Relaxed structures: Fm-3m NaBr(100) on R-3m NaYS2(10-14)

2 cells of NaBr(100) on 1 of NaYS2(10-14), with [011] along [1-210]; the film is strained by −4.1% and −5.0% in the plane and +1.8% along its normal. The learned potential PET-MAD placed the film on the substrate, for up to three pairs of terminations. DFT then relaxed up to 6 Å on each side of the interface, with the rest of the substrate held and the rest of the film rigid, and the same atoms of each slab alone.

The interface (14 Br, 21 Na, 14 S and 7 Y atoms), relaxed in r2SCAN+rVV10:
56
Lattice="3.9587 0 0 0 7.9919 0 0 0 51.2" pbc="T T F"
S 1.982 6.346 6.619
Na 0.003 4.247 6.74
S 1.98 2.053 6.818
Y 0.002 0.126 6.903
S 0 0.292 9.543
Y 1.979 2.21 9.548
Na 1.978 6.169 9.537
S 3.958 4.085 9.638
S 1.979 2.248 12.309
Na 0 0.148 12.38
Y 0 4.144 12.38
S 1.979 6.041 12.451
S 0 4.208 15.121
Na 1.979 2.109 15.192
Y 1.979 6.105 15.192
S 0 0.01 15.263
S 1.979 6.169 17.933
Y 0 0.074 18.004
Na 0 4.07 18.004
S 1.979 1.971 18.075
S 0 0.136 20.741
Y 1.979 2.018 20.829
Na 1.979 6.031 20.827
S 0 3.915 20.863
S 1.979 2.133 23.578
Y 0 4.074 23.552
Na 3.958 7.952 23.62
S 1.979 5.877 23.68
Na 1.979 1.931 26.45
Br 3.958 3.956 26.541
Na 1.978 6.011 26.484
Br 3.958 7.977 26.613
Br 1.978 1.985 29.531
Br 1.978 5.962 29.529
Na 3.957 3.971 29.587
Na 3.957 7.972 29.554
Na 1.978 1.978 32.548
Br 3.957 3.976 32.548
Na 1.978 5.974 32.548
Br 3.957 7.972 32.548
Br 1.978 1.978 35.545
Na 3.957 3.976 35.545
Br 1.978 5.974 35.545
Na 3.957 7.972 35.545
Na 1.978 1.978 38.541
Br 3.957 3.976 38.541
Na 1.978 5.974 38.541
Br 3.957 7.972 38.541
Br 1.983 1.977 41.518
Br 1.983 5.973 41.518
Na 0.004 3.977 41.562
Na 0.004 7.973 41.562
Na 1.982 1.976 44.457
Na 1.982 5.972 44.457
Br 0.003 3.973 44.621
Br 0.003 7.969 44.621

The strained slab of Fm-3m NaBr(100) alone (14 Br and 14 Na atoms), relaxed in r2SCAN+rVV10:
28
Lattice="3.9587 0 0 0 7.9919 0 0 0 32" pbc="T T F"
Br 0.005 3.983 6.927
Br 0.005 7.978 6.926
Na 1.986 1.985 7.095
Na 1.986 5.982 7.101
Br 1.983 1.985 10.024
Na 0.003 3.981 9.972
Br 1.98 5.981 10.029
Na 0.004 7.977 9.975
Na 1.981 1.988 13.001
Br 0.002 3.986 13.001
Na 1.981 5.984 13.001
Br 0.002 7.982 13.001
Br 1.981 1.988 15.998
Na 0.002 3.986 15.998
Br 1.981 5.984 15.998
Na 0.002 7.982 15.998
Na 1.981 1.988 18.994
Br 0.002 3.986 18.994
Na 1.981 5.984 18.994
Br 0.002 7.982 18.994
Br 1.987 1.987 21.97
Na 0.008 3.987 22.014
Br 1.987 5.983 21.97
Na 0.008 7.983 22.014
Na 1.986 1.986 24.91
Na 1.986 5.982 24.91
Br 0.006 3.983 25.074
Br 0.006 7.979 25.074
